Relaxed crystal structures

GdFe2Ge2 (I4/mmm), relaxed in r2SCAN:
{"group": "I4/mmm", "cell": {"a": 3.932, "c": 10.925}, "sites": [["Gd", "2a", 0, 0, 0], ["Fe", "4d", 0, 0.5, 0.25], ["Ge", "4e", 0, 0, 0.3844]]}
